Relaxed structures: Pm-3m ScAl3(111) on Fm-3m Al(111)

1 cell of ScAl3(111) on 4 of Al(111), with [1-10] along [10-1]; the film is strained by −2.5% and −2.5% in the plane and +1.2% along its normal. The learned potential PET-MAD placed the film on the substrate, for up to three pairs of terminations. DFT then relaxed up to 6 Å on each side of the interface, with the rest of the substrate held and the rest of the film rigid, and the same atoms of each slab alone.

The interface (39 Al and 5 Sc atoms), relaxed in r2SCAN+rVV10:
44
Lattice="5.6254 0 0 -2.8127 4.8717 0 0 0 38.4" pbc="T T F"
Al 1.405 0.803 7.472
Al 4.217 0.803 7.472
Al -0.002 3.239 7.472
Al 2.811 3.239 7.472
Al 0.002 1.62 9.791
Al 2.814 1.62 9.791
Al -1.405 4.056 9.791
Al 1.408 4.056 9.791
Al 0 0 12.087
Al 2.813 0 12.087
Al -1.406 2.436 12.087
Al 1.406 2.436 12.087
Al 1.406 0.812 14.384
Al 4.219 0.812 14.384
Al 0 3.248 14.384
Al 2.813 3.248 14.384
Al 0.004 1.624 16.693
Al 2.816 1.625 16.698
Al -1.404 4.06 16.698
Al 1.408 4.061 16.68
Al 2.808 0.007 19.013
Al -1.406 2.44 18.992
Al 1.41 2.447 19.005
Al 2.808 4.868 19.005
Al 4.201 0.839 21.345
Al -0.028 3.258 21.345
Al 2.804 3.258 21.336
Sc 1.387 0.828 21.457
Al -0.023 1.643 23.787
Al 2.793 1.641 23.785
Al -1.427 4.077 23.786
Sc 1.385 4.078 23.767
Al 2.787 0.02 26.163
Al 5.598 0.019 26.168
Al 1.383 2.458 26.167
Sc 4.194 2.456 26.165
Sc 1.379 0.834 28.497
Al 4.193 0.842 28.563
Al -0.034 3.265 28.561
Al 2.794 3.265 28.562
Sc 1.377 4.083 30.887
Al -0.04 1.654 30.995
Al 2.797 1.654 30.996
Al -1.435 4.065 30.995

The strained slab of Pm-3m ScAl3(111) alone (15 Al and 5 Sc atoms), relaxed in r2SCAN+rVV10:
20
Lattice="5.6254 0 0 -2.8127 4.8717 0 0 0 23.04" pbc="T T F"
Al 4.237 0.833 6.628
Al -0.003 3.233 6.628
Al 2.83 3.245 6.611
Sc 1.415 0.814 6.82
Al -0.006 1.635 9.116
Al 2.841 1.631 9.112
Al -1.392 4.043 9.112
Sc 1.422 4.058 9.17
Al 0.002 0.003 11.524
Al 2.816 0.004 11.518
Sc -1.401 2.44 11.52
Al 1.412 2.443 11.522
Sc 1.409 0.818 13.852
Al 4.222 0.826 13.918
Al -0.004 3.249 13.916
Al 2.824 3.25 13.917
Sc 1.406 4.067 16.242
Al -0.011 1.638 16.35
Al 2.826 1.639 16.352
Al -1.405 4.049 16.35
